Relaxed structures from a DFT study of Ti on S's site in free-standing monolayer 1T-SnS2

They can include metastable forms and reference structures, such as a clean host or a free molecule. Learned potentials proposed many of the starting structures, and made any amorphous part.

A slab (S71Sn36Ti, net moment 2 μB), relaxed in HSE06:
108
Lattice="21.9573 0 0 -10.9787 19.0156 0 0 0 19" pbc="T T F"
S 2.081 1.079 7.777
S 19.874 1.078 7.778
S 10.978 16.707 7.985
S 0 4.331 8.144
S 5.562 1.084 8.188
S 16.395 1.085 8.19
S -7.316 16.892 8.223
S -3.647 16.891 8.248
S 3.646 16.892 8.248
S 7.316 16.892 8.224
S 9.164 1.064 8.252
S 12.793 1.064 8.253
S 3.609 4.202 8.315
S 7.319 4.248 8.276
S 10.979 4.24 8.28
S 14.64 4.248 8.279
S 18.353 4.2 8.324
S -1.841 7.408 8.313
S 1.84 7.409 8.31
S 5.475 7.385 8.321
S 9.146 7.403 8.303
S 12.813 7.403 8.305
S 16.483 7.384 8.325
S -3.661 10.562 8.319
S -0.001 10.56 8.313
S 3.661 10.562 8.317
S 7.312 10.56 8.31
S 10.979 10.557 8.289
S 14.646 10.559 8.312
S -5.487 13.729 8.29
S -1.83 13.72 8.291
S 1.829 13.72 8.29
S 5.487 13.729 8.289
S 9.14 13.716 8.257
S 12.818 13.716 8.257
S 0 16.898 8.263
Sn -0.002 0.073 8.595
Sn 3.695 0.052 9.548
Sn 18.262 0.052 9.55
Sn -9.149 15.859 9.645
Sn 9.148 15.859 9.645
Sn 7.333 0.004 9.687
Sn 10.978 0.003 9.709
Sn 14.624 0.004 9.688
Sn -1.697 3.092 9.691
Sn 1.701 3.097 9.677
Sn 5.485 3.177 9.703
Sn 9.149 3.173 9.719
Sn 12.808 3.173 9.72
Sn 16.473 3.177 9.707
Sn 0 6.317 9.728
Sn 10.979 6.345 9.745
Sn -7.314 12.681 9.744
Sn 0 12.67 9.75
Sn 7.314 12.682 9.742
Sn 10.979 12.676 9.706
Sn -1.826 15.845 9.715
Sn 1.826 15.845 9.715
Sn -5.473 15.853 9.714
Sn 5.472 15.853 9.713
Sn -3.63 6.307 9.776
Sn 3.632 6.309 9.771
Sn 7.311 6.34 9.754
Sn 14.647 6.34 9.757
Sn -5.48 9.497 9.771
Sn -1.826 9.497 9.772
Sn 1.826 9.498 9.77
Sn 5.48 9.498 9.768
Sn 9.146 9.51 9.751
Sn 12.812 9.51 9.753
Sn -3.655 12.674 9.754
Sn 3.655 12.674 9.752
S 3.703 2.027 11.11
S 18.25 2.025 11.116
S 7.323 2.11 11.149
S -7.348 14.84 11.15
S 7.348 14.839 11.15
S 10.979 14.871 11.102
S -5.511 17.983 11.093
S 5.51 17.981 11.094
S -9.161 18.079 11.051
S 9.161 18.079 11.052
Ti 0 0.57 11.198
S 10.978 2.112 11.167
S 14.633 2.109 11.151
S -1.794 5.252 11.198
S 1.797 5.251 11.193
S 5.487 5.26 11.197
S 9.15 5.279 11.188
S 12.807 5.279 11.189
S 16.47 5.26 11.202
S -3.66 8.442 11.223
S 0.001 8.438 11.206
S 3.661 8.441 11.22
S 7.324 8.457 11.211
S 10.978 8.463 11.201
S 14.633 8.457 11.213
S -5.497 11.637 11.207
S -1.831 11.626 11.21
S 1.831 11.626 11.209
S 5.497 11.637 11.205
S 9.162 11.651 11.185
S 12.795 11.651 11.186
S -3.66 14.802 11.18
S 0 14.799 11.178
S 3.66 14.802 11.179
S -1.832 17.963 11.155
S 1.831 17.963 11.156

A slab (S71Sn36Ti, net moment 2 μB), relaxed in HSE06:
108
Lattice="21.9573 0 0 -10.9787 19.0156 0 0 0 19" pbc="T T F"
S 2.155 0.678 7.459
S 4.058 4.582 7.919
S 19.747 0.929 8.115
Sn 2.384 2.905 8.229
S -7.266 16.701 8.236
S 5.522 1.029 8.333
S 0.304 4.061 8.333
S 10.948 16.919 8.332
S 5.469 13.701 8.444
S 9.159 13.712 8.428
S 12.813 13.663 8.412
S 7.23 16.796 8.362
S -3.648 16.893 8.444
S 9.15 1.08 8.506
S 12.75 1.07 8.527
S 16.316 1.054 8.459
S 7.462 4.278 8.477
S 1.773 7.439 8.529
S 9.206 7.409 8.525
S 5.551 7.471 8.452
S -3.642 10.522 8.546
S 11.012 10.537 8.501
S 14.679 10.507 8.532
S -0.006 10.57 8.527
S 3.673 10.586 8.47
S 7.35 10.575 8.483
S -5.458 13.669 8.458
S -1.838 13.722 8.494
S 1.808 13.733 8.474
S -0.023 16.913 8.487
S 3.601 16.889 8.459
S 11.013 4.237 8.568
S 14.641 4.232 8.575
S 18.292 4.227 8.551
S 16.548 7.338 8.622
S -1.756 7.367 8.63
S 12.859 7.374 8.575
Sn -7.379 18.891 9.453
Sn -0.052 0.137 9.67
Sn 19.926 2.793 9.752
Sn 5.581 3.228 9.829
Sn 3.691 6.373 9.821
Sn 12.789 15.828 9.761
Sn 9.148 15.865 9.819
Sn 7.215 18.905 9.767
Sn 7.294 0.008 9.904
Sn 7.361 6.378 9.944
Sn 5.523 9.541 9.938
Sn -7.304 12.658 9.919
Sn -0.004 12.705 9.947
Sn 3.667 12.7 9.916
Sn 7.337 12.691 9.908
Sn 10.989 12.679 9.903
Sn -5.497 15.833 9.861
Sn 1.805 15.847 9.921
Sn 5.456 15.811 9.882
Sn -1.851 15.855 9.924
Sn 3.598 18.991 9.938
Sn 10.941 -0.001 9.964
Sn 16.408 3.113 9.994
Sn 9.168 3.175 10.005
Sn 12.796 3.161 10.023
Sn 11.01 6.344 10.021
Sn -5.458 9.469 10.023
Sn 9.181 9.525 9.959
Sn 12.835 9.5 9.989
Sn -1.831 9.561 10.019
Sn 1.883 9.6 9.958
Sn -3.666 12.684 9.958
Sn -3.564 6.257 10.091
Sn 14.682 6.323 10.052
Sn 0.059 6.629 10.209
S 2.774 2.298 10.58
Ti 0.51 3.448 10.619
S -9.038 17.963 11.073
S -5.622 18.033 11.194
S 9.116 17.984 11.201
S 5.453 5.372 11.325
S -7.336 14.794 11.289
S 7.334 14.8 11.319
S 10.992 14.829 11.281
S 5.464 17.908 11.325
S 18.181 1.953 11.359
S 7.326 2.09 11.398
S 9.146 5.305 11.445
S 1.841 5.365 11.373
S 3.678 8.451 11.352
S 7.343 8.477 11.4
S 11.001 8.469 11.443
S -5.474 11.613 11.417
S 5.502 11.641 11.374
S 9.171 11.648 11.378
S 12.822 11.638 11.386
S -1.837 11.677 11.432
S 1.859 11.684 11.401
S -3.698 14.822 11.372
S -0.017 14.805 11.389
S 3.652 14.791 11.367
S 1.795 17.939 11.402
S -1.877 17.955 11.385
S 10.958 2.101 11.456
S 14.596 2.075 11.451
S -1.512 5.245 11.472
S 16.528 5.213 11.491
S 12.833 5.278 11.484
S -3.589 8.413 11.489
S 14.668 8.445 11.476
S 0.05 8.687 11.541

A slab (S71Sn36Ti, charge +1, net moment 1 μB), relaxed in HSE06:
108
Lattice="21.9573 0 0 -10.9787 19.0156 0 0 0 19" pbc="T T F"
S 2.146 0.623 7.458
S 4.076 4.493 7.854
S 19.778 0.913 8.157
Sn 2.342 2.859 8.153
S 5.517 1.102 8.287
S 0.295 4.033 8.309
S 7.495 4.294 8.316
S -7.268 16.732 8.262
S 5.518 7.453 8.401
S 9.157 13.728 8.45
S 12.81 13.69 8.435
S 7.233 16.802 8.396
S -3.658 16.899 8.43
S 10.952 16.96 8.389
S 9.146 1.073 8.464
S 12.751 1.074 8.52
S 16.322 1.056 8.468
S 11.027 4.243 8.512
S 18.296 4.229 8.549
S 1.756 7.431 8.504
S 9.214 7.43 8.459
S 12.865 7.389 8.549
S 14.678 10.523 8.535
S -0.014 10.573 8.532
S 3.659 10.583 8.468
S 7.343 10.578 8.471
S 11.012 10.555 8.493
S -5.464 13.679 8.468
S -1.845 13.729 8.502
S 1.804 13.737 8.489
S 5.466 13.707 8.46
S -0.03 16.914 8.492
S 3.6 16.892 8.476
S 14.641 4.239 8.562
S -1.759 7.371 8.635
S 16.546 7.35 8.616
S -3.646 10.53 8.554
Sn -7.402 18.918 9.492
Sn 5.608 3.249 9.553
Sn -0.07 0.152 9.752
Sn 19.918 2.804 9.768
Sn 3.662 6.396 9.786
Sn 7.368 6.382 9.833
Sn 12.786 15.842 9.801
Sn 7.209 18.912 9.795
Sn 7.308 0.002 9.865
Sn 9.176 3.183 9.914
Sn 5.516 9.548 9.912
Sn 9.178 9.529 9.932
Sn -7.31 12.668 9.933
Sn 3.663 12.707 9.93
Sn 7.332 12.699 9.919
Sn 10.985 12.687 9.917
Sn -5.505 15.838 9.863
Sn 5.453 15.816 9.908
Sn -1.853 15.859 9.927
Sn 1.804 15.851 9.937
Sn 9.145 15.874 9.859
Sn 3.598 18.996 9.947
Sn 10.947 0.002 9.954
Sn 16.401 3.121 9.993
Sn 12.793 3.168 10.001
Sn 14.676 6.331 10.037
Sn 11.013 6.353 9.966
Sn -5.465 9.479 10.027
Sn 12.83 9.511 9.978
Sn -1.84 9.568 10.026
Sn 1.87 9.609 9.955
Sn -3.672 12.69 9.968
Sn -0.01 12.712 9.959
Sn -3.579 6.266 10.081
Sn 0.052 6.632 10.212
S 2.95 2.329 10.504
Ti 0.523 3.42 10.599
S 5.417 5.182 11.142
S -9.042 17.979 11.124
S 7.178 2.174 11.237
S 9.113 18.004 11.248
S -5.617 18.084 11.168
S 1.861 5.343 11.327
S 3.686 8.427 11.332
S 7.312 8.425 11.347
S -7.333 14.81 11.31
S 7.328 14.802 11.346
S 10.985 14.831 11.312
S 5.456 17.919 11.348
S 18.177 1.973 11.371
S 10.912 2.118 11.42
S 14.577 2.087 11.447
S 9.106 5.295 11.354
S 10.978 8.457 11.412
S -5.478 11.62 11.428
S 5.499 11.626 11.374
S 9.154 11.629 11.377
S 12.812 11.639 11.394
S -1.84 11.682 11.442
S 1.86 11.678 11.41
S -3.701 14.847 11.374
S -0.025 14.817 11.401
S 3.647 14.793 11.387
S -1.892 17.987 11.375
S 1.785 17.953 11.409
S -1.476 5.21 11.458
S 16.52 5.221 11.485
S 12.806 5.282 11.454
S -3.589 8.408 11.493
S 14.654 8.447 11.469
S 0.061 8.684 11.542

A slab (S71Sn36Ti, charge -2), relaxed in HSE06:
108
Lattice="21.9573 0 0 -10.9787 19.0156 0 0 0 19" pbc="T T F"
S 2.108 1.043 7.666
S 19.847 1.043 7.666
S 10.977 16.724 7.969
S 5.611 1.093 8.213
S 16.346 1.094 8.212
S -7.238 16.841 8.21
S 7.239 16.84 8.209
S 9.173 1.056 8.287
S 12.785 1.056 8.287
S 0 4.324 8.295
S 7.316 4.255 8.341
S 10.979 4.253 8.322
S 14.641 4.255 8.341
S -5.464 13.708 8.337
S -1.815 13.693 8.348
S 1.815 13.693 8.348
S 5.465 13.708 8.337
S 9.122 13.72 8.294
S 12.836 13.721 8.296
S -3.612 16.879 8.278
S 0 16.872 8.302
S 3.612 16.879 8.278
S 3.584 4.178 8.446
S 18.373 4.178 8.446
S -1.841 7.394 8.428
S 1.842 7.394 8.428
S 5.461 7.379 8.412
S 9.143 7.419 8.368
S 12.814 7.419 8.368
S 16.496 7.379 8.412
S -3.648 10.541 8.401
S 0 10.533 8.406
S 3.648 10.541 8.401
S 7.303 10.565 8.38
S 10.979 10.578 8.351
S 14.654 10.565 8.38
Sn -0.001 0.134 8.469
Sn 3.689 0.07 9.524
Sn 18.268 0.07 9.524
Sn -9.133 15.913 9.638
Sn 9.133 15.912 9.636
Sn -5.461 15.862 9.744
Sn 5.461 15.862 9.743
Sn -3.645 19.01 9.729
Sn 0 19.01 9.747
Sn 3.645 19.01 9.729
Sn 5.491 3.156 9.786
Sn 9.154 3.166 9.759
Sn 12.803 3.166 9.758
Sn 16.466 3.156 9.786
Sn 7.31 6.342 9.827
Sn 14.647 6.343 9.826
Sn 10.979 6.356 9.8
Sn -5.476 9.496 9.849
Sn 5.477 9.496 9.849
Sn 9.148 9.538 9.812
Sn 12.809 9.538 9.812
Sn -7.307 12.71 9.8
Sn -3.652 12.669 9.817
Sn 0 12.654 9.819
Sn 3.653 12.669 9.817
Sn 7.307 12.71 9.799
Sn 10.979 12.738 9.756
Sn -1.822 15.837 9.76
Sn 1.822 15.837 9.76
Sn -1.695 3.019 9.859
Sn 1.695 3.018 9.859
Sn -3.623 6.275 9.887
Sn 0 6.264 9.851
Sn 3.623 6.274 9.888
Sn -1.825 9.473 9.873
Sn 1.826 9.473 9.873
S -9.246 18.202 10.978
S 9.243 18.199 10.977
Ti -0.001 0.665 11.069
S 10.976 14.934 11.124
S -5.47 17.965 11.124
S 5.471 17.965 11.124
S 3.85 1.997 11.214
S 18.107 1.996 11.213
S 7.38 2.104 11.197
S 10.979 2.116 11.204
S 14.578 2.105 11.197
S 9.166 5.284 11.24
S 12.791 5.284 11.24
S 9.167 11.68 11.237
S 12.79 11.68 11.237
S -7.313 14.845 11.188
S -3.648 14.802 11.227
S 0 14.792 11.232
S 3.648 14.802 11.226
S 7.315 14.846 11.186
S -1.823 17.962 11.197
S 1.823 17.961 11.197
S -1.814 5.256 11.334
S 1.814 5.256 11.334
S 5.521 5.263 11.285
S 16.437 5.263 11.284
S -3.675 8.438 11.318
S 0 8.429 11.313
S 3.675 8.439 11.319
S 7.341 8.472 11.28
S 10.979 8.479 11.258
S 14.617 8.472 11.28
S -5.503 11.636 11.273
S -1.83 11.619 11.287
S 1.83 11.619 11.288
S 5.504 11.637 11.273

A slab (S71Sn36Ti, charge -1, net moment 1 μB), relaxed in HSE06:
108
Lattice="21.9573 0 0 -10.9787 19.0156 0 0 0 19" pbc="T T F"
S 2.253 0.972 7.417
S 19.637 1.028 7.886
S -7.218 16.606 7.904
S 10.959 16.762 8.013
S 7.23 16.794 8.124
S 3.978 4.577 8.202
S -5.433 13.627 8.225
S 12.825 13.595 8.181
S 9.156 13.659 8.229
S 5.607 1.043 8.287
S 16.285 1.057 8.284
S -3.642 10.506 8.34
S 14.668 10.46 8.347
S 0.019 10.586 8.335
S 3.723 10.593 8.35
S -1.817 13.716 8.278
S 1.835 13.735 8.274
S 5.489 13.691 8.255
S -3.603 16.889 8.264
S -0.002 16.93 8.307
S 3.606 16.895 8.258
S 12.73 1.078 8.394
S 18.299 4.225 8.443
S 0.216 4.356 8.359
S -1.773 7.386 8.441
S 1.895 7.524 8.43
S 7.353 10.531 8.388
S 10.993 10.48 8.369
S 9.149 1.108 8.459
S 14.612 4.223 8.453
S 9.146 7.334 8.547
S 12.818 7.334 8.481
S 16.521 7.32 8.457
S 5.561 7.431 8.521
Sn 2.233 3.038 8.593
S 10.932 4.221 8.557
S 7.25 4.173 8.776
Sn -7.227 18.735 9.093
Sn -0.026 0.05 9.303
Sn 12.808 15.793 9.476
Sn 19.939 2.751 9.638
Sn -5.435 15.779 9.625
Sn 9.154 15.843 9.57
Sn 7.213 18.896 9.555
Sn 14.664 12.627 9.697
Sn -3.646 12.665 9.741
Sn 0.012 12.709 9.735
Sn 3.687 12.711 9.742
Sn 7.349 12.681 9.747
Sn 10.998 12.66 9.715
Sn -1.825 15.839 9.722
Sn 1.82 15.846 9.719
Sn 5.47 15.81 9.662
Sn 7.315 -0.002 9.833
Sn 16.407 3.099 9.85
Sn -5.459 9.458 9.839
Sn -1.822 9.575 9.817
Sn 1.902 9.642 9.824
Sn -0.035 19.007 9.845
Sn 3.598 18.989 9.768
Sn 12.781 3.145 9.923
Sn -3.589 6.272 9.927
Sn 14.668 6.306 9.929
Sn 5.539 9.547 9.897
Sn 9.18 9.506 9.889
Sn 12.83 9.476 9.852
Sn 10.987 6.319 10
Sn 3.709 6.408 9.965
Sn 0.107 6.698 9.951
Sn 9.128 3.145 10.081
Sn 7.328 6.346 10.083
Sn 5.422 3.127 10.395
S -8.923 17.969 10.73
Ti 0.274 3.827 10.781
S 2.013 2.308 10.918
S 9.107 17.935 10.948
S -7.323 14.781 11.021
S 11.029 14.844 11.041
S -5.6 17.908 11.012
S 7.359 14.811 11.105
S 5.476 17.882 11.12
S 18.135 1.892 11.205
S -5.469 11.61 11.207
S 12.84 11.642 11.201
S -1.837 11.687 11.226
S 1.854 11.734 11.232
S 5.52 11.702 11.247
S 9.204 11.684 11.235
S -3.679 14.773 11.164
S 0.001 14.789 11.186
S 3.67 14.804 11.17
S -1.837 17.868 11.246
S 1.82 17.91 11.236
S 14.607 2.057 11.311
S -3.601 8.435 11.3
S 14.681 8.449 11.326
S 3.666 8.598 11.334
S 0.015 8.735 11.347
S 11.026 2.055 11.397
S 16.523 5.213 11.35
S 12.859 5.262 11.401
S -1.543 5.423 11.395
S 11.03 8.486 11.366
S 7.382 8.563 11.4
S 7.513 1.897 11.543
S 9.197 5.302 11.518
S 1.794 5.658 11.468
S 5.467 5.582 11.583

A slab (S71Sn36Ti, charge +2), relaxed in rev-vdW-DF2:
108
Lattice="22.0974 0 0 -11.0487 19.1369 0 0 0 19" pbc="T T F"
S 2.066 0.561 7.373
S 4.125 4.529 7.72
S 19.935 0.925 8.024
Sn 2.452 2.813 7.989
S 5.497 1.122 8.198
S 0.356 4.06 8.231
S 7.588 4.318 8.161
S -7.305 16.84 8.16
S 11.033 17.05 8.242
S 9.205 1.062 8.343
S 16.455 1.058 8.333
S 5.55 7.488 8.271
S 9.275 7.476 8.307
S 7.382 10.634 8.337
S 11.079 10.621 8.343
S 5.496 13.783 8.335
S 9.216 13.807 8.309
S 12.896 13.774 8.299
S 7.288 16.904 8.254
S -3.684 17.002 8.335
S 12.846 1.066 8.386
S 18.481 4.24 8.435
S 11.12 4.256 8.363
S 14.76 4.257 8.408
S 12.938 7.436 8.383
S 16.598 7.438 8.403
S 3.667 10.63 8.376
S 14.77 10.603 8.392
S -5.49 13.765 8.363
S -1.851 13.802 8.417
S 1.807 13.803 8.394
S -0.027 17.005 8.384
S 3.628 16.988 8.35
S 1.709 7.464 8.484
S -3.648 10.58 8.465
S -0.024 10.607 8.487
S -1.707 7.342 8.661
Sn 5.733 3.285 9.45
Sn -7.45 18.993 9.465
Sn -0.058 0.142 9.624
Sn 20.085 2.795 9.729
Sn 3.71 6.445 9.712
Sn 7.439 6.424 9.729
Sn 12.854 15.926 9.709
Sn 7.273 19.016 9.69
Sn 9.275 3.192 9.813
Sn 11.084 6.388 9.847
Sn 5.557 9.611 9.833
Sn 9.238 9.589 9.824
Sn 7.38 12.775 9.821
Sn 11.05 12.76 9.811
Sn 14.73 12.754 9.844
Sn -5.534 15.926 9.803
Sn 5.494 15.91 9.811
Sn 9.203 15.963 9.754
Sn -3.677 19.124 9.807
Sn 16.524 3.128 9.885
Sn 12.895 3.175 9.89
Sn 14.732 6.366 9.905
Sn 18.347 6.376 9.853
Sn -5.525 9.572 9.929
Sn 12.902 9.574 9.86
Sn 1.892 9.672 9.937
Sn -3.695 12.772 9.91
Sn -0.008 12.789 9.924
Sn 3.692 12.785 9.859
Sn 1.824 15.943 9.864
Sn -1.856 15.953 9.87
Sn -0.016 19.125 9.868
Sn 3.636 19.105 9.851
Sn -1.859 9.631 10.025
Sn 0.101 6.693 10.35
S 2.832 2.361 10.438
Ti 0.609 3.451 10.402
S 5.495 5.198 11.081
S -9.142 18.086 11.09
S 7.258 2.187 11.184
S 11.048 14.915 11.249
S 9.19 18.12 11.171
S -5.651 18.198 11.154
S 18.324 1.987 11.318
S 1.97 5.288 11.254
S 9.186 5.322 11.279
S 3.73 8.461 11.315
S 7.367 8.465 11.284
S 11.052 8.502 11.331
S 5.544 11.697 11.328
S 9.214 11.694 11.309
S 12.888 11.704 11.325
S -7.397 14.909 11.265
S 3.683 14.888 11.342
S 7.382 14.895 11.282
S 5.511 18.035 11.284
S -1.89 18.099 11.344
S 11.011 2.125 11.358
S 14.698 2.102 11.377
S -1.172 4.9 11.437
S 12.894 5.309 11.375
S 16.631 5.27 11.384
S -3.656 8.426 11.44
S 14.741 8.488 11.379
S -5.53 11.695 11.387
S -1.867 11.763 11.446
S 1.885 11.755 11.404
S -3.725 14.94 11.353
S -0.017 14.913 11.381
S 1.813 18.067 11.359
S 0.052 8.781 11.627

A slab (S71Sn36Ti, charge +1, net moment 1 μB), relaxed in rev-vdW-DF2:
108
Lattice="22.0974 0 0 -11.0487 19.1369 0 0 0 19" pbc="T T F"
S 2.099 0.629 7.368
S 4.109 4.616 7.821
S 19.895 0.937 7.959
Sn 2.498 2.864 8.082
S -7.306 16.782 8.118
S 0.379 4.124 8.224
S 7.276 16.902 8.231
S 11.023 17 8.181
S 5.499 1.085 8.27
S 16.434 1.06 8.328
S 12.891 13.736 8.291
S 5.494 13.788 8.345
S 9.21 13.79 8.306
S 9.189 1.088 8.429
S 12.824 1.075 8.424
S 18.45 4.248 8.404
S 7.487 4.285 8.401
S 14.736 4.259 8.44
S 9.249 7.448 8.412
S 12.924 7.421 8.443
S 5.577 7.511 8.36
S 7.38 10.635 8.38
S 11.071 10.598 8.38
S 14.767 10.578 8.416
S 3.683 10.652 8.402
S -5.487 13.751 8.367
S -1.853 13.812 8.431
S 1.807 13.819 8.407
S -3.682 17.013 8.367
S -0.031 17.024 8.411
S 3.617 16.997 8.358
S 11.072 4.256 8.46
S 16.615 7.417 8.45
S 1.733 7.501 8.507
S -3.655 10.586 8.475
S -0.02 10.632 8.497
S -1.717 7.387 8.633
Sn -7.409 18.935 9.387
Sn -0.053 0.127 9.526
Sn 20.091 2.803 9.65
Sn 12.851 15.911 9.667
Sn 9.202 15.96 9.72
Sn 7.273 19.021 9.66
Sn 5.618 3.264 9.822
Sn 3.721 6.445 9.781
Sn 14.731 12.739 9.848
Sn 7.38 12.776 9.837
Sn 11.049 12.753 9.818
Sn -5.528 15.914 9.805
Sn 5.493 15.919 9.807
Sn 7.342 0.006 9.874
Sn 11.012 0 9.916
Sn 16.524 3.129 9.883
Sn 12.88 3.177 9.942
Sn 18.402 6.345 9.896
Sn 7.415 6.42 9.882
Sn 11.071 6.381 9.939
Sn 14.742 6.361 9.945
Sn 5.557 9.615 9.889
Sn 9.233 9.586 9.883
Sn 12.901 9.562 9.9
Sn -3.696 12.772 9.921
Sn -0.008 12.802 9.933
Sn 3.692 12.797 9.874
Sn -1.865 15.963 9.891
Sn 1.817 15.956 9.877
Sn 3.627 19.114 9.862
Sn 9.231 3.196 9.954
Sn -5.516 9.552 9.951
Sn -1.859 9.644 10.026
Sn 1.899 9.69 9.952
Sn 0.088 6.743 10.322
Ti 0.573 3.552 10.404
S 2.672 2.363 10.535
S -9.127 18.095 11.014
S 9.193 18.113 11.12
S -7.407 14.902 11.248
S 11.053 14.927 11.228
S -5.68 18.143 11.176
S 18.351 1.988 11.277
S 1.913 5.364 11.329
S 5.498 5.406 11.317
S 9.226 11.723 11.336
S 12.89 11.708 11.341
S 3.686 14.905 11.349
S 7.39 14.911 11.273
S 5.523 18.044 11.273
S 7.352 2.11 11.394
S 11.033 2.118 11.432
S 14.717 2.1 11.396
S -1.269 5.003 11.404
S 9.205 5.34 11.417
S 12.917 5.309 11.434
S 16.643 5.251 11.405
S 3.708 8.508 11.361
S 7.384 8.526 11.37
S 11.067 8.519 11.395
S 14.752 8.487 11.415
S -5.528 11.688 11.396
S 5.542 11.726 11.357
S 1.878 11.781 11.418
S -3.735 14.923 11.368
S -0.018 14.917 11.395
S -1.894 18.079 11.385
S 1.817 18.068 11.381
S -3.639 8.429 11.457
S -1.87 11.771 11.454
S 0.032 8.808 11.632

A slab (S71Sn36Ti), relaxed in rev-vdW-DF2:
108
Lattice="22.0974 0 0 -11.0487 19.1369 0 0 0 19" pbc="T T F"
S 1.98 0.815 7.666
S -0.146 4.496 7.668
S 3.815 4.329 7.929
S 5.53 1.07 8.145
S 1.849 7.442 8.148
S -1.936 7.512 8.104
S -7.352 16.893 8.102
S 20.182 1.021 8.247
S 7.409 4.264 8.167
S 9.219 7.449 8.231
S 16.545 7.418 8.231
S 5.556 7.474 8.167
S 14.713 10.621 8.213
S -3.693 10.651 8.185
S 0.006 10.654 8.194
S -5.513 13.802 8.184
S -1.827 13.829 8.22
S 12.856 13.809 8.23
S -3.66 17.004 8.192
S 9.219 1.064 8.251
S 12.901 1.063 8.315
S 16.573 1.066 8.35
S 11.067 4.243 8.275
S 14.765 4.235 8.317
S 12.886 7.429 8.258
S 3.689 10.641 8.253
S 11.035 10.635 8.258
S 7.366 10.652 8.275
S 1.864 13.836 8.271
S 5.53 13.831 8.316
S 9.208 13.859 8.317
S 0.024 17.022 8.27
S 3.698 17.019 8.325
S 7.368 17.009 8.35
S 18.504 4.191 8.365
S 11.04 17.119 8.364
Sn 1.698 3.106 8.534
Sn 5.543 3.197 9.541
Sn -0.114 6.374 9.458
Sn 3.7 6.392 9.541
Sn -7.426 19.04 9.454
Sn 9.213 3.182 9.729
Sn 7.376 6.385 9.664
Sn 11.052 6.376 9.739
Sn 18.398 6.379 9.71
Sn -5.529 9.573 9.686
Sn -1.856 9.578 9.657
Sn 1.825 9.579 9.694
Sn 5.521 9.578 9.73
Sn 9.206 9.573 9.74
Sn 12.885 9.565 9.727
Sn -7.364 12.752 9.686
Sn -3.686 12.756 9.684
Sn 0.003 12.763 9.711
Sn -5.523 15.929 9.655
Sn -1.835 15.947 9.71
Sn 12.882 15.933 9.709
Sn -3.682 19.117 9.691
Sn 14.754 0.007 9.825
Sn 18.457 0.025 9.82
Sn 0.029 0.17 9.845
Sn -1.68 3.13 9.847
Sn 12.912 3.186 9.79
Sn 16.629 3.184 9.836
Sn 14.734 6.371 9.76
Sn 3.686 12.768 9.772
Sn 7.374 12.778 9.79
Sn 11.043 12.764 9.76
Sn 1.855 15.955 9.777
Sn 5.542 15.963 9.825
Sn 9.23 15.999 9.835
Sn 0.011 19.134 9.771
S 3.397 2.096 11.059
S 7.262 2.151 11.146
S 1.67 5.078 11.061
S 5.409 5.249 11.071
S 0.01 8.44 11.078
S 3.654 8.402 11.148
S -5.575 18.115 11.075
Ti 1.266 2.853 11.158
S 9.15 5.311 11.197
S -1.803 5.549 11.173
S -3.698 8.541 11.157
S 7.334 8.458 11.197
S 11.033 8.496 11.221
S 14.73 8.52 11.205
S -5.522 11.697 11.17
S -1.841 11.683 11.17
S 1.832 11.676 11.212
S 12.902 11.687 11.204
S -7.342 14.854 11.156
S -3.693 14.891 11.169
S -0.013 14.877 11.218
S -8.985 17.993 11.17
S -1.863 18.075 11.21
S 11.009 2.131 11.251
S 14.725 2.145 11.302
S 18.434 2.123 11.334
S 12.868 5.328 11.251
S 16.579 5.352 11.261
S 5.509 11.659 11.252
S 9.207 11.67 11.251
S 3.676 14.873 11.277
S 7.379 14.869 11.302
S 11.083 14.873 11.26
S 1.828 18.074 11.276
S 5.536 18.081 11.306
S 9.215 18.093 11.333
